Relaxed structures: Pm-3m RbCaF3(100) on P4/nmm LaCuOS(001)

4 cells of RbCaF3(100) on 5 of LaCuOS(001), with [001] along [120]; the film is strained by −0.1% and −0.1% in the plane and +0.3% along its normal. The learned potential PET-MAD placed the film on the substrate, for up to three pairs of terminations. DFT then relaxed up to 6 Å on each side of the interface, with the rest of the substrate held and the rest of the film rigid, and the same atoms of each slab alone.

The interface (20 Ca, 30 Cu, 60 F, 30 La, 30 O, 20 Rb and 30 S atoms), relaxed in r2SCAN+rVV10:
220
Lattice="3.9645 7.929 0 -7.929 3.9645 0 0 0 60.48" pbc="T T F"
Cu -3.971 3.955 6.939
Cu -0.006 3.955 6.939
Cu -3.971 7.919 6.939
Cu -0.006 7.919 6.939
Cu 3.958 7.919 6.939
S 0.002 1.972 7.723
S -3.963 5.936 7.723
S 0.002 5.936 7.723
S -3.963 9.901 7.723
S 0.002 9.901 7.723
La -5.944 3.966 9.475
La -1.98 3.966 9.475
La -5.944 7.93 9.475
La -1.98 7.93 9.475
La 1.984 7.93 9.475
O -1.981 1.983 10.733
O -7.927 3.965 10.714
O -3.962 3.965 10.714
O 0.003 3.965 10.714
O -5.945 5.948 10.733
O -1.981 5.948 10.733
O 1.984 5.948 10.733
O -3.962 7.929 10.714
O 0.003 7.929 10.714
O -1.981 9.912 10.733
La -3.963 1.982 11.993
La 0.002 1.982 11.993
La -3.963 5.947 11.993
La 0.002 5.947 11.993
La -3.963 9.911 11.993
S -5.947 3.965 13.586
S -1.982 3.965 13.586
S 1.982 3.965 13.586
S -1.982 7.929 13.586
S 1.982 7.929 13.586
Cu 0 0 14.934
Cu -1.982 1.982 14.934
Cu -3.965 3.965 14.934
Cu 0 3.965 14.934
Cu -5.947 5.947 14.934
Cu -1.982 5.947 14.934
Cu 1.982 5.947 14.934
Cu -3.965 7.929 14.934
Cu 0 7.929 14.934
Cu -1.982 9.911 14.934
S -3.964 1.982 16.282
S 0 1.982 16.282
S -3.965 5.947 16.282
S 0 5.947 16.282
S -3.965 9.911 16.282
La -5.947 3.965 17.9
La -1.982 3.965 17.9
La 1.982 3.965 17.9
La -1.982 7.929 17.9
La 1.982 7.929 17.9
O 0 0 19.166
O -1.982 1.982 19.166
O -3.965 3.965 19.166
O 0 3.965 19.166
O -5.947 5.947 19.166
O -1.982 5.947 19.166
O 1.982 5.947 19.166
O -3.965 7.929 19.166
O 0 7.929 19.166
O -1.982 9.911 19.166
La -3.964 1.982 20.432
La 0 1.982 20.432
La -3.965 5.947 20.432
La 0 5.947 20.432
La -3.965 9.911 20.432
S -5.947 3.965 22.051
S -1.982 3.965 22.051
S 1.982 3.965 22.051
S -1.982 7.929 22.051
S 1.982 7.929 22.051
Cu 0 0 23.398
Cu -1.982 1.982 23.398
Cu -3.965 3.965 23.398
Cu 0 3.965 23.398
Cu -5.947 5.947 23.398
Cu -1.982 5.947 23.398
Cu 1.982 5.947 23.398
Cu -3.965 7.929 23.398
Cu 0 7.929 23.398
Cu -1.982 9.911 23.398
S -3.964 1.982 24.746
S 0 1.982 24.746
S -3.965 5.947 24.746
S 0 5.947 24.746
S -3.965 9.911 24.746
La -5.948 3.95 26.374
La -1.99 3.96 26.351
La -5.939 7.936 26.363
La 1.991 7.927 26.364
La -1.994 7.951 26.366
O -1.979 1.984 27.621
O -7.916 3.966 27.633
O -3.971 3.959 27.631
O -0.003 3.964 27.611
O -5.944 5.947 27.642
O -1.996 5.949 27.622
O 1.99 5.949 27.63
O -3.963 7.94 27.641
O -0.011 7.932 27.601
O -1.987 9.914 27.692
La 0.002 1.984 28.888
La -3.966 5.949 28.875
La -0.01 5.952 28.858
La 0.022 9.898 28.912
La -3.978 9.923 28.953
S 1.978 7.937 30.442
S -2.069 3.82 30.604
S 2.031 4.134 30.61
S -1.976 7.875 30.752
S -5.981 4.027 30.855
Cu -2.115 5.807 31.428
Cu -1.762 1.848 31.517
Cu -5.771 6.119 31.473
Cu 1.578 6.104 31.493
Cu -1.789 9.906 31.628
F -0.427 9.423 33.357
F -1.276 1.976 33.515
F 0.958 6.084 33.461
Ca -3.179 3.36 33.572
Ca -7.168 4.806 33.63
F -2.096 5.321 33.599
F -6.026 6.762 33.579
Ca -1 7.289 33.608
Ca -4.996 8.774 33.623
F -4.099 10.774 33.92
F -3.023 8.005 34.136
F -5.131 4.123 34.195
F -2.925 3.083 35.747
Rb -0.128 4.043 35.775
F -7.306 5.142 35.792
F -0.799 7.135 35.776
F -5.318 8.851 35.786
Rb -4.126 6.071 35.88
Rb 1.92 8.014 35.853
Rb -2.087 10.015 35.881
F -1.108 2.085 37.989
Ca -3.09 3.076 37.989
F -5.072 4.067 37.989
Ca -7.054 5.059 37.989
F -2.099 5.059 37.989
F 0.875 6.05 37.989
F -6.063 7.041 37.989
Ca -1.108 7.041 37.989
F -3.09 8.032 37.989
Ca -5.072 9.023 37.989
F -0.117 9.023 37.989
F -4.081 11.005 37.989
F -3.09 3.076 40.213
Rb -0.117 4.067 40.213
F -7.054 5.059 40.213
Rb -4.081 6.05 40.213
F -1.108 7.041 40.213
Rb 1.866 8.032 40.213
F -5.072 9.023 40.213
Rb -2.099 10.014 40.213
F -1.108 2.085 42.438
Ca -3.09 3.076 42.438
F -5.072 4.067 42.438
Ca -7.054 5.059 42.438
F -2.099 5.059 42.438
F 0.875 6.05 42.438
F -6.063 7.041 42.438
Ca -1.108 7.041 42.438
F -3.09 8.032 42.438
Ca -5.072 9.023 42.438
F -0.117 9.023 42.438
F -4.081 11.005 42.438
F -3.09 3.076 44.663
Rb -0.117 4.067 44.663
F -7.054 5.059 44.663
Rb -4.081 6.05 44.663
F -1.108 7.041 44.663
Rb 1.866 8.032 44.663
F -5.072 9.023 44.663
Rb -2.099 10.014 44.663
F -1.108 2.085 46.888
Ca -3.09 3.076 46.888
F -5.072 4.067 46.888
Ca -7.054 5.059 46.888
F -2.099 5.059 46.888
F 0.875 6.05 46.888
F -6.063 7.041 46.888
Ca -1.108 7.041 46.888
F -3.09 8.032 46.888
Ca -5.072 9.023 46.888
F -0.117 9.023 46.888
F -4.081 11.005 46.888
F -3.089 3.082 49.104
Rb -0.123 4.066 49.073
F -7.054 5.064 49.104
Rb -4.087 6.048 49.073
F -1.107 7.046 49.104
Rb 1.859 8.03 49.073
F -5.071 9.028 49.104
Rb -2.105 10.013 49.073
F -1.114 2.085 51.303
Ca -3.096 3.078 51.337
F -5.079 4.067 51.303
Ca -7.06 5.06 51.337
F -2.107 5.064 51.299
F 0.868 6.05 51.303
F -6.071 7.046 51.299
Ca -1.113 7.043 51.337
F -3.096 8.032 51.303
Ca -5.078 9.025 51.337
F -0.125 9.028 51.299
F -4.089 11.011 51.299
Rb -0.119 4.073 53.323
Rb -4.084 6.056 53.323
Rb 1.863 8.038 53.323
Rb -2.101 10.02 53.323
F -3.091 3.085 53.54
F -7.056 5.067 53.54
F -1.109 7.049 53.54
F -5.073 9.031 53.54

The strained slab of Pm-3m RbCaF3(100) alone (20 Ca, 60 F and 20 Rb atoms), relaxed in r2SCAN+rVV10:
100
Lattice="3.9645 7.929 0 -7.929 3.9645 0 0 0 33.6" pbc="T T F"
F -1.114 2.099 6.848
Ca -3.097 3.088 6.847
Ca -7.063 5.069 6.847
Ca -1.115 7.053 6.847
F -3.096 8.046 6.849
Ca -5.08 9.034 6.847
F -5.082 4.075 6.858
F -2.111 5.073 6.858
F 0.865 6.057 6.862
F -6.068 7.05 6.854
F -0.122 9.034 6.856
F -4.092 11.018 6.858
F -3.093 3.082 9.007
Rb -0.122 4.077 8.98
F -7.067 5.072 9.007
Rb -4.087 6.066 8.976
F -1.118 7.056 9.007
Rb 1.858 8.048 8.98
F -5.076 9.027 9.007
Rb -2.104 10.024 8.974
F -1.113 2.095 11.227
Ca -3.096 3.086 11.227
F -5.078 4.077 11.227
Ca -7.06 5.068 11.227
F -2.104 5.068 11.227
F 0.869 6.059 11.227
F -6.069 7.05 11.227
Ca -1.113 7.05 11.227
F -3.096 8.041 11.227
Ca -5.078 9.032 11.227
F -0.122 9.032 11.227
F -4.087 11.015 11.227
F -3.096 3.086 13.452
Rb -0.122 4.077 13.452
F -7.06 5.068 13.452
Rb -4.087 6.059 13.452
F -1.113 7.05 13.452
Rb 1.86 8.041 13.452
F -5.078 9.032 13.452
Rb -2.104 10.024 13.452
F -1.113 2.095 15.677
Ca -3.096 3.086 15.677
F -5.078 4.077 15.677
Ca -7.06 5.068 15.677
F -2.104 5.068 15.677
F 0.869 6.059 15.677
F -6.069 7.05 15.677
Ca -1.113 7.05 15.677
F -3.096 8.041 15.677
Ca -5.078 9.032 15.677
F -0.122 9.032 15.677
F -4.087 11.015 15.677
F -3.096 3.086 17.902
Rb -0.122 4.077 17.902
F -7.06 5.068 17.902
Rb -4.087 6.059 17.902
F -1.113 7.05 17.902
Rb 1.86 8.041 17.902
F -5.078 9.032 17.902
Rb -2.104 10.024 17.902
F -1.113 2.095 20.127
Ca -3.096 3.086 20.127
F -5.078 4.077 20.127
Ca -7.06 5.068 20.127
F -2.104 5.068 20.127
F 0.869 6.059 20.127
F -6.069 7.05 20.127
Ca -1.113 7.05 20.127
F -3.096 8.041 20.127
Ca -5.078 9.032 20.127
F -0.122 9.032 20.127
F -4.087 11.015 20.127
F -3.095 3.091 22.342
Rb -0.129 4.075 22.312
F -7.059 5.073 22.342
Rb -4.093 6.058 22.312
F -1.113 7.055 22.342
Rb 1.854 8.04 22.312
F -5.077 9.038 22.342
Rb -2.111 10.022 22.312
F -1.12 2.094 24.541
F -5.084 4.077 24.541
F -2.113 5.073 24.538
F 0.862 6.059 24.541
F -6.077 7.056 24.538
F -3.102 8.041 24.541
F -0.13 9.038 24.538
F -4.095 11.02 24.538
Ca -3.102 3.087 24.575
Ca -7.066 5.07 24.575
Ca -1.119 7.052 24.575
Ca -5.084 9.034 24.575
Rb -0.125 4.083 26.562
Rb -4.089 6.065 26.562
Rb 1.857 8.047 26.562
Rb -2.107 10.029 26.562
F -3.097 3.094 26.779
F -7.061 5.076 26.779
F -1.115 7.059 26.779
F -5.079 9.041 26.779

The interface (20 Ca, 30 Cu, 60 F, 30 La, 30 O, 20 Rb and 30 S atoms), relaxed in r2SCAN+rVV10:
220
Lattice="3.9645 7.929 0 -7.929 3.9645 0 0 0 60.48" pbc="T T F"
Cu -3.971 3.955 6.963
Cu -0.006 3.955 6.963
Cu -3.971 7.919 6.963
Cu -0.006 7.919 6.963
Cu 3.958 7.919 6.963
S 0.002 1.972 7.747
S -3.963 5.936 7.747
S 0.002 5.936 7.747
S -3.963 9.901 7.747
S 0.002 9.901 7.747
La -5.944 3.966 9.499
La -1.98 3.966 9.499
La -5.944 7.93 9.499
La -1.98 7.93 9.499
La 1.984 7.93 9.499
O -7.927 3.965 10.738
O -3.962 3.965 10.738
O 0.003 3.965 10.738
O -3.962 7.929 10.738
O 0.003 7.929 10.738
O -1.981 1.983 10.756
O -5.945 5.948 10.756
O -1.981 5.948 10.756
O 1.984 5.948 10.756
O -1.981 9.912 10.756
La -3.963 1.982 12.017
La 0.002 1.982 12.017
La -3.963 5.947 12.017
La 0.002 5.947 12.017
La -3.963 9.911 12.017
S -5.947 3.965 13.61
S -1.982 3.965 13.61
S 1.982 3.965 13.61
S -1.982 7.929 13.61
S 1.982 7.929 13.61
Cu 0 0 14.958
Cu -1.982 1.982 14.958
Cu -3.965 3.965 14.958
Cu 0 3.965 14.958
Cu -5.947 5.947 14.958
Cu -1.982 5.947 14.958
Cu 1.982 5.947 14.958
Cu -3.965 7.929 14.958
Cu 0 7.929 14.958
Cu -1.982 9.911 14.958
S -3.964 1.982 16.306
S 0 1.982 16.306
S -3.965 5.947 16.306
S 0 5.947 16.306
S -3.965 9.911 16.306
La -5.947 3.965 17.924
La -1.982 3.965 17.924
La 1.982 3.965 17.924
La -1.982 7.929 17.924
La 1.982 7.929 17.924
O 0 0 19.19
O -1.982 1.982 19.19
O -3.965 3.965 19.19
O 0 3.965 19.19
O -5.947 5.947 19.19
O -1.982 5.947 19.19
O 1.982 5.947 19.19
O -3.965 7.929 19.19
O 0 7.929 19.19
O -1.982 9.911 19.19
La -3.964 1.982 20.456
La 0 1.982 20.456
La -3.965 5.947 20.456
La 0 5.947 20.456
La -3.965 9.911 20.456
S -5.947 3.965 22.074
S -1.982 3.965 22.074
S 1.982 3.965 22.074
S -1.982 7.929 22.074
S 1.982 7.929 22.074
Cu 0 0 23.422
Cu -1.982 1.982 23.422
Cu -3.965 3.965 23.422
Cu 0 3.965 23.422
Cu -5.947 5.947 23.422
Cu -1.982 5.947 23.422
Cu 1.982 5.947 23.422
Cu -3.965 7.929 23.422
Cu 0 7.929 23.422
Cu -1.982 9.911 23.422
S -3.964 1.982 24.77
S 0 1.982 24.77
S -3.965 5.947 24.77
S 0 5.947 24.77
S -3.965 9.911 24.77
La -5.95 3.943 26.386
La -1.987 3.953 26.397
La 1.98 3.964 26.363
La -1.976 7.938 26.396
La 1.985 7.947 26.387
O 0.01 3.963 27.642
O -5.958 5.941 27.642
O 1.991 5.949 27.645
O -3.975 7.929 27.637
O 3.965 7.927 27.646
O -1.983 1.985 27.684
O -3.975 3.955 27.651
O -1.982 5.945 27.651
O 0.01 7.935 27.653
O -1.982 9.905 27.684
La 0.007 1.973 28.931
La -3.993 5.947 28.87
La 0.027 5.946 28.878
La -3.973 9.917 28.931
La 0 9.909 28.982
S -2.047 3.903 30.619
S -1.923 7.973 30.614
S -6.007 3.84 30.712
S 2.046 8.038 30.703
S -5.944 7.924 30.764
Cu -2 5.939 31.143
Cu -5.805 5.856 31.538
Cu 1.864 6.026 31.55
Cu -1.588 2.042 31.674
Cu -2.377 9.829 31.671
F -1.063 2.589 33.623
F -5.111 5.313 33.628
F 1.268 6.54 33.626
F -2.894 9.304 33.626
Rb -3.967 2.072 33.706
Rb -7.907 3.971 33.736
Rb -1.926 5.945 34.005
Rb -5.873 7.925 34.045
F -2.977 3.933 35.718
F -0.893 7.986 35.676
Ca -0.993 2.918 35.835
Ca -4.928 5.011 35.827
Ca 1.051 6.894 35.817
Ca -2.885 8.981 35.839
F -5.906 3.042 35.932
F -0.057 4.946 35.882
F -3.808 6.95 35.892
F -6.894 6.019 36.044
F 2.04 8.855 35.961
F -4.913 9.848 36.072
F -1.051 2.998 38.05
F -4.836 4.983 38.047
F 0.933 6.914 38.043
F -2.806 8.901 38.05
Rb -3.918 1.98 38.076
Rb -7.884 3.968 38.068
Rb -1.938 5.945 38.112
Rb -5.911 7.933 38.105
F -1.94 0.992 40.259
F -5.904 2.974 40.259
Ca -0.949 2.974 40.259
F -2.931 3.965 40.259
Ca -4.913 4.956 40.259
F 0.042 4.956 40.259
F -6.896 5.947 40.259
F -3.922 6.939 40.259
Ca 1.033 6.939 40.259
F -0.949 7.93 40.259
Ca -2.931 8.921 40.259
F -4.913 9.912 40.259
Rb -3.922 1.983 42.484
F -0.949 2.974 42.484
Rb -7.887 3.965 42.484
F -4.913 4.956 42.484
Rb -1.94 5.948 42.484
F 1.033 6.939 42.484
Rb -5.904 7.93 42.484
F -2.931 8.921 42.484
F -1.94 0.992 44.709
F -5.904 2.974 44.709
Ca -0.949 2.974 44.709
F -2.931 3.965 44.709
Ca -4.913 4.956 44.709
F 0.042 4.956 44.709
F -6.896 5.947 44.709
F -3.922 6.939 44.709
Ca 1.033 6.939 44.709
F -0.949 7.93 44.709
Ca -2.931 8.921 44.709
F -4.913 9.912 44.709
Rb -3.922 1.983 46.934
F -0.949 2.974 46.934
Rb -7.887 3.965 46.934
F -4.913 4.956 46.934
Rb -1.94 5.948 46.934
F 1.033 6.939 46.934
Rb -5.904 7.93 46.934
F -2.931 8.921 46.934
F -1.94 0.992 49.158
F -5.904 2.974 49.158
Ca -0.949 2.974 49.158
F -2.931 3.965 49.158
Ca -4.913 4.956 49.158
F 0.042 4.956 49.158
F -6.896 5.947 49.158
F -3.922 6.939 49.158
Ca 1.033 6.939 49.158
F -0.949 7.93 49.158
Ca -2.931 8.921 49.158
F -4.913 9.912 49.158
Rb -3.926 1.986 51.4
F -0.949 2.975 51.381
Rb -7.89 3.968 51.4
F -4.914 4.957 51.381
Rb -1.944 5.95 51.4
F 1.033 6.94 51.381
Rb -5.908 7.933 51.4
F -2.931 8.922 51.381
F -1.95 0.998 53.546
F -5.915 2.98 53.546
Ca -0.953 2.977 53.541
Ca -4.917 4.959 53.541
F 0.032 4.963 53.546
F -3.932 6.945 53.546
Ca 1.03 6.941 53.541
Ca -2.935 8.923 53.541
F -2.937 3.965 53.552
F -6.901 5.947 53.552
F -0.954 7.929 53.552
F -4.919 9.911 53.552

The strained slab of Pm-3m RbCaF3(100) alone (20 Ca, 60 F and 20 Rb atoms), relaxed in r2SCAN+rVV10:
100
Lattice="3.9645 7.929 0 -7.929 3.9645 0 0 0 33.6" pbc="T T F"
F -0.882 3.141 6.84
F -4.993 4.77 6.841
F 0.953 6.758 6.84
F -2.841 9.086 6.84
Rb -3.972 2.012 6.997
Rb -7.774 3.897 7.002
Rb 1.956 3.997 6.999
Rb -1.831 5.89 6.997
F -1.674 0.853 8.961
Ca -0.938 2.961 9.035
Ca -4.901 4.945 9.034
F -3.657 6.8 8.959
Ca 1.047 6.927 9.034
Ca -2.916 8.908 9.034
F -3.045 3.702 9.085
F -6.759 6.185 9.065
F -0.808 8.167 9.073
F -5.023 9.65 9.072
F -6.135 3.083 9.194
F -0.187 5.065 9.184
Rb -3.92 1.976 11.314
F -0.957 2.894 11.266
Rb -7.906 3.968 11.318
F -4.866 5.01 11.266
Rb -1.957 5.949 11.317
F 1.085 6.983 11.266
Rb -5.896 7.918 11.315
F -2.943 8.838 11.266
F -1.931 0.981 13.482
F -5.896 2.963 13.482
Ca -0.94 2.963 13.482
F -2.922 3.954 13.482
Ca -4.905 4.945 13.482
F 0.051 4.945 13.482
F -6.887 5.937 13.482
F -3.914 6.928 13.482
Ca 1.042 6.928 13.482
F -0.94 7.919 13.482
Ca -2.922 8.91 13.482
F -4.905 9.901 13.482
Rb -3.914 1.972 15.707
F -0.94 2.963 15.707
Rb -7.878 3.954 15.707
F -4.905 4.945 15.707
Rb -1.931 5.937 15.707
F 1.042 6.928 15.707
Rb -5.896 7.919 15.707
F -2.922 8.91 15.707
F -1.931 0.981 17.931
F -5.896 2.963 17.931
Ca -0.94 2.963 17.931
F -2.922 3.954 17.931
Ca -4.905 4.945 17.931
F 0.051 4.945 17.931
F -6.887 5.937 17.931
F -3.914 6.928 17.931
Ca 1.042 6.928 17.931
F -0.94 7.919 17.931
Ca -2.922 8.91 17.931
F -4.905 9.901 17.931
Rb -3.914 1.972 20.157
F -0.94 2.963 20.157
Rb -7.878 3.954 20.157
F -4.905 4.945 20.157
Rb -1.931 5.937 20.157
F 1.042 6.928 20.157
Rb -5.896 7.919 20.157
F -2.922 8.91 20.157
F -1.931 0.981 22.381
F -5.896 2.963 22.381
Ca -0.94 2.963 22.381
F -2.922 3.954 22.381
Ca -4.905 4.945 22.381
F 0.051 4.945 22.381
F -6.887 5.937 22.381
F -3.914 6.928 22.381
Ca 1.042 6.928 22.381
F -0.94 7.919 22.381
Ca -2.922 8.91 22.381
F -4.905 9.901 22.381
Rb -3.917 1.975 24.623
F -0.941 2.964 24.604
Rb -7.882 3.957 24.623
F -4.905 4.947 24.604
Rb -1.935 5.939 24.623
F 1.042 6.929 24.604
Rb -5.899 7.922 24.623
F -2.923 8.911 24.604
F -1.942 0.987 26.769
F -5.906 2.969 26.769
Ca -0.944 2.966 26.764
F -2.928 3.954 26.775
Ca -4.909 4.948 26.764
F 0.041 4.952 26.769
F -6.893 5.936 26.775
F -3.924 6.934 26.769
Ca 1.038 6.93 26.764
F -0.946 7.918 26.775
Ca -2.926 8.912 26.764
F -4.91 9.9 26.775
